Relaxed structures: P21212 Pd7Se4(100) on Fd-3m ZrW2(100)

1 cell of Pd7Se4(100) on 2 of ZrW2(100), with [001] along [011]; the film is strained by +4.5% and +1.2% in the plane and −4.0% along its normal. The learned potential PET-MAD placed the film on the substrate, for up to three pairs of terminations. DFT then relaxed up to 6 Å on each side of the interface, with the rest of the substrate held and the rest of the film rigid, and the same atoms of each slab alone.

The interface (28 Pd, 16 Se, 28 W and 14 Zr atoms), relaxed in r2SCAN+rVV10:
86
Lattice="5.3788 0 0 0 10.7576 0 0 0 40.32" pbc="T T F"
W 2.693 1.26 7.37
W 2.692 4.115 7.368
W 2.693 6.639 7.37
W 2.692 9.494 7.368
Zr 0.003 0.001 8.197
Zr 0.003 5.379 8.197
W 1.346 2.691 9.08
W 4.044 2.688 9.079
W 1.346 8.07 9.08
W 4.044 8.067 9.079
Zr 2.694 5.377 10.035
Zr 2.694 10.756 10.035
W 0.002 1.34 10.979
W 0.002 4.033 10.979
W 0.002 6.719 10.979
W 0.002 9.412 10.979
Zr 2.69 2.687 11.927
Zr 2.69 8.066 11.927
W 1.345 0 12.894
W 4.034 0 12.894
W 1.345 5.379 12.894
W 4.034 5.379 12.894
Zr 0 2.689 13.845
Zr 0 8.068 13.845
W 2.682 1.344 14.783
W 2.687 4.038 14.791
W 2.692 6.727 14.803
W 2.689 9.404 14.795
Zr 5.372 10.749 15.741
Zr 0.003 5.389 15.76
W 1.338 2.688 16.676
W 4.015 2.682 16.677
W 1.354 8.077 16.718
W 4.03 8.076 16.718
Zr 2.688 5.396 17.598
Zr 2.659 10.756 17.612
W 5.346 4.018 18.538
W 5.346 1.332 18.552
W 0.015 6.784 18.627
W 0.009 9.448 18.601
Zr 2.638 2.685 19.487
Zr 2.718 8.128 19.596
Se 1.312 5.285 20.313
Pd 3.835 5.327 20.298
Pd 3.863 10.728 20.312
Pd 1.24 0.037 20.569
Pd 5.141 2.61 20.868
Pd 0.008 8.344 21.023
Se 2.746 1.968 22.032
Se 3.447 7.124 22.045
Pd 2.61 4.664 22.591
Pd 4.59 0.561 22.858
Se 1.02 9.75 23.022
Pd 0.847 2.739 23.36
Pd 4.688 8.199 23.934
Se 4.487 4.233 24.152
Pd 0.911 5.83 24.504
Pd 2.787 10.172 24.725
Se 2.731 7.315 25.262
Se 1.931 1.809 25.381
Pd 4.466 1.849 25.382
Pd 2.748 4.229 25.888
Pd 0.898 8.632 26.157
Se 4.47 10.25 26.505
Pd 4.548 6.32 26.577
Pd 0.877 0.946 27.412
Se 0.961 4.872 27.481
Pd 4.533 3.255 27.835
Pd 2.684 9.613 28.1
Se 2.856 1.709 28.604
Se 3.498 7.244 28.654
Pd 0.911 7.271 28.671
Pd 2.681 4.886 29.211
Pd 4.631 0.353 29.494
Pd 1.063 2.692 29.853
Se 0.97 9.475 29.954
Se 4.617 4.195 30.631
Pd 4.338 8.034 30.799
Pd 0.789 5.953 31.157
Pd 2.889 10.296 31.421
Pd 4.682 1.89 31.877
Se 1.929 1.946 32.048
Pd 2.679 4.295 32.095
Se 2.714 6.91 32.288
Pd 0.966 8.695 32.447
Se 4.713 10.428 32.977

The strained slab of P21212 Pd7Se4(100) alone (28 Pd and 16 Se atoms), relaxed in r2SCAN+rVV10:
44
Lattice="5.3788 0 0 0 10.7576 0 0 0 25.6" pbc="T T F"
Se 3.481 7.758 6.623
Pd 0.681 0.955 6.822
Se 0.93 4.956 6.787
Pd 4.618 3.27 7.072
Pd 2.617 9.828 7.491
Se 2.77 1.732 7.707
Pd 4.805 6.373 8.073
Pd 2.623 4.598 8.483
Pd 2.083 7.318 8.554
Pd 4.494 0.457 8.921
Pd 0.86 2.648 9.123
Se 0.901 9.627 9.217
Pd 4.441 8.201 10.023
Se 4.423 4.091 10.086
Pd 0.823 5.702 10.421
Pd 2.686 10.253 10.781
Se 2.609 7.17 11.233
Se 1.83 1.881 11.264
Pd 4.463 1.865 11.332
Pd 2.721 4.214 11.848
Pd 0.871 8.616 12.117
Pd 4.521 6.305 12.536
Se 4.443 10.235 12.464
Pd 0.85 0.931 13.372
Se 0.933 4.856 13.441
Pd 4.505 3.24 13.795
Pd 2.657 9.598 14.06
Se 2.828 1.693 14.563
Se 3.47 7.229 14.613
Pd 0.884 7.256 14.631
Pd 2.654 4.871 15.17
Pd 4.604 0.338 15.453
Pd 1.036 2.676 15.812
Se 0.943 9.46 15.914
Se 4.59 4.179 16.591
Pd 4.31 8.018 16.758
Pd 0.761 5.938 17.116
Pd 2.861 10.281 17.381
Pd 4.654 1.874 17.836
Se 1.901 1.931 18.007
Pd 2.652 4.28 18.054
Se 2.686 6.895 18.247
Pd 0.938 8.68 18.406
Se 4.686 10.412 18.936

The interface (28 Pd, 16 Se, 28 W and 14 Zr atoms), relaxed in r2SCAN+rVV10:
86
Lattice="5.3788 0 0 0 10.7576 0 0 0 40.32" pbc="T T F"
W 2.693 1.26 7.444
W 2.692 4.115 7.442
W 2.693 6.639 7.444
W 2.692 9.494 7.442
Zr 0.003 0.001 8.271
Zr 0.003 5.379 8.271
W 1.346 2.691 9.153
W 4.044 2.688 9.152
W 1.346 8.07 9.153
W 4.044 8.067 9.152
Zr 2.694 5.377 10.109
Zr 2.694 10.756 10.109
W 0.002 1.34 11.052
W 0.002 4.033 11.052
W 0.002 6.719 11.052
W 0.002 9.412 11.052
Zr 2.69 2.687 12.001
Zr 2.69 8.066 12.001
W 1.345 0 12.967
W 4.034 0 12.967
W 1.345 5.379 12.967
W 4.034 5.379 12.967
Zr 0 2.689 13.918
Zr 0 8.068 13.918
W 2.692 1.349 14.871
W 2.694 4.026 14.862
W 2.684 6.725 14.867
W 2.686 9.414 14.865
Zr 5.377 0.003 15.82
Zr 0.004 5.392 15.808
W 1.348 2.7 16.781
W 4.045 2.703 16.784
W 1.327 8.069 16.772
W 4.008 8.063 16.772
Zr 2.683 0.011 17.689
Zr 2.695 5.409 17.657
W 0.013 4.165 18.545
W 0.038 1.299 18.622
W 5.352 9.432 18.607
W 5.329 6.728 18.727
Zr 2.748 2.671 19.605
Zr 2.584 8.163 19.619
Pd 1.694 5.367 20.36
Pd 3.908 10.643 20.428
Pd 1.291 10.633 20.585
Se 0.198 2.921 20.689
Se 3.986 6.203 21.043
Pd 5.364 8.3 21.034
Se 2.936 1.583 22.025
Pd 3.985 3.851 22.324
Pd 2.5 7.95 22.375
Pd 0.477 5.984 22.756
Se 0.622 9.503 23.046
Se 2.192 4.497 23.875
Pd 2.315 0.258 23.95
Pd 0.464 2.828 24.204
Pd 4.062 8.929 24.526
Se 4.875 6.596 25.031
Se 4.13 1.362 25.107
Pd 2.221 6.677 25.054
Pd 3.96 4.281 25.632
Pd 0.435 10.632 25.904
Se 2.234 9.011 26.247
Pd 2.162 2.182 26.312
Se 0.369 3.632 27.218
Pd 0.443 7.564 27.156
Pd 2.167 5.252 27.572
Pd 4.018 9.652 27.841
Pd 0.396 1.232 28.399
Se 3.189 1.254 28.385
Se 3.876 6.744 28.365
Pd 3.967 3.622 28.917
Pd 2.134 8.131 29.263
Pd 0.301 5.765 29.611
Se 0.372 9.734 29.643
Pd 2.325 0.345 30.475
Se 2.121 4.277 30.452
Pd 0.364 2.656 30.795
Pd 3.964 8.982 31.244
Pd 2.059 6.609 31.652
Se 4.883 6.593 31.789
Se 4.162 1.255 31.941
Pd 3.952 4.3 32.014
Pd 0.611 10.428 32.412
Pd 2.109 2.152 32.689
Se 2.229 8.718 32.893

The strained slab of P21212 Pd7Se4(100) alone (28 Pd and 16 Se atoms), relaxed in r2SCAN+rVV10:
44
Lattice="5.3788 0 0 0 10.7576 0 0 0 25.6" pbc="T T F"
Se 0.088 3.426 6.619
Pd 1.725 5.141 6.995
Pd 0.133 7.885 7.127
Se 3.714 6.426 7.611
Se 2.849 1.515 7.75
Pd 3.795 10.03 7.755
Pd 0.402 1.385 7.92
Pd 3.761 3.821 8.299
Pd 2.281 7.979 8.748
Se 0.444 9.593 8.997
Pd 0.282 5.761 9.094
Pd 2.16 0.4 9.886
Se 2.124 4.383 10.065
Pd 0.311 2.78 10.322
Pd 3.998 9.082 10.636
Se 3.989 1.315 11.175
Pd 2.141 6.69 11.194
Se 4.748 6.71 11.179
Pd 3.921 4.345 11.743
Pd 0.396 10.695 12.015
Pd 2.123 2.246 12.423
Se 2.195 9.074 12.358
Se 0.33 3.696 13.329
Pd 0.404 7.627 13.267
Pd 2.127 5.316 13.683
Pd 3.979 9.716 13.952
Pd 0.357 1.296 14.51
Se 3.15 1.318 14.496
Se 3.837 6.808 14.476
Pd 3.928 3.686 15.028
Pd 2.095 8.195 15.374
Pd 0.262 5.829 15.722
Se 0.334 9.798 15.754
Pd 2.286 0.408 16.586
Se 2.082 4.341 16.563
Pd 0.325 2.72 16.906
Pd 3.925 9.046 17.355
Pd 2.02 6.673 17.763
Se 4.844 6.657 17.9
Se 4.123 1.319 18.052
Pd 3.913 4.363 18.125
Pd 0.572 10.492 18.523
Pd 2.07 2.216 18.799
Se 2.19 8.782 19.004

The interface (28 Pd, 16 Se, 28 W and 14 Zr atoms), relaxed in r2SCAN+rVV10:
86
Lattice="5.3788 0 0 0 10.7576 0 0 0 40.32" pbc="T T F"
Zr 0.013 2.688 7.351
Zr 0.013 8.067 7.351
W 2.696 1.332 8.116
W 2.698 4.049 8.113
W 2.696 6.711 8.116
W 2.698 9.428 8.113
Zr 0.005 5.374 9.017
Zr 0.005 10.753 9.017
W 1.347 2.69 9.964
W 4.042 2.689 9.963
W 1.347 8.069 9.964
W 4.042 8.068 9.963
Zr 2.692 5.377 10.903
Zr 2.692 10.756 10.903
W 0.002 1.335 11.861
W 0.002 4.04 11.86
W 0.002 6.714 11.861
W 0.002 9.418 11.86
Zr 2.689 2.689 12.814
Zr 2.689 8.068 12.814
W 1.345 0 13.765
W 4.034 0 13.765
W 1.345 5.379 13.765
W 4.034 5.379 13.765
Zr 5.377 2.69 14.71
Zr 5.378 8.067 14.715
W 2.689 1.337 15.674
W 2.691 4.04 15.666
W 2.68 6.718 15.672
W 2.685 9.415 15.674
Zr 0.003 0.009 16.631
Zr 5.367 5.38 16.638
W 1.312 2.707 17.517
W 4.054 2.69 17.543
W 4.039 8.054 17.537
W 1.317 8.062 17.569
Zr 2.666 5.386 18.582
Zr 2.685 10.74 18.554
W 5.335 9.476 19.372
W 5.35 1.283 19.501
W 0.005 4.094 19.479
W 5.325 6.673 19.456
Pd 2.61 2.748 19.814
Pd 2.751 7.978 19.931
Pd 1.702 10.184 21.243
Se 3.578 0.996 21.333
Se 5.236 8.283 21.612
Se 0.882 3.124 21.719
Pd 0.279 5.558 21.834
Pd 3.73 3.521 22.194
Pd 1.954 7.476 22.628
Pd 0.062 0.854 22.828
Pd 3.633 9.536 23.149
Se 3.603 5.828 23.291
Pd 1.853 4.378 24.088
Se 1.929 0.251 24.266
Pd 3.636 1.975 24.567
Pd 0.105 6.402 24.797
Se 0.042 3.385 25.335
Pd 1.85 8.728 25.339
Se 4.622 8.758 25.311
Pd 0.109 0.375 25.922
Pd 3.638 4.778 26.192
Se 1.831 6.396 26.539
Pd 1.909 2.466 26.611
Pd 3.617 7.85 27.447
Se 3.7 1.018 27.516
Pd 1.894 10.159 27.869
Pd 0.045 5.759 28.134
Se 0.217 8.612 28.638
Se 0.859 3.39 28.688
Pd 3.651 3.417 28.706
Pd 0.042 1.032 29.245
Pd 1.992 7.257 29.528
Pd 3.803 9.595 29.887
Se 3.71 5.621 29.989
Se 1.978 0.341 30.666
Pd 1.699 4.18 30.833
Pd 3.528 2.099 31.191
Pd 0.25 6.442 31.455
Pd 2.043 8.793 31.911
Pd 0.04 0.441 32.129
Se 4.669 8.85 32.082
Se 0.075 3.056 32.322
Pd 3.706 4.841 32.481
Se 2.074 6.574 33.011
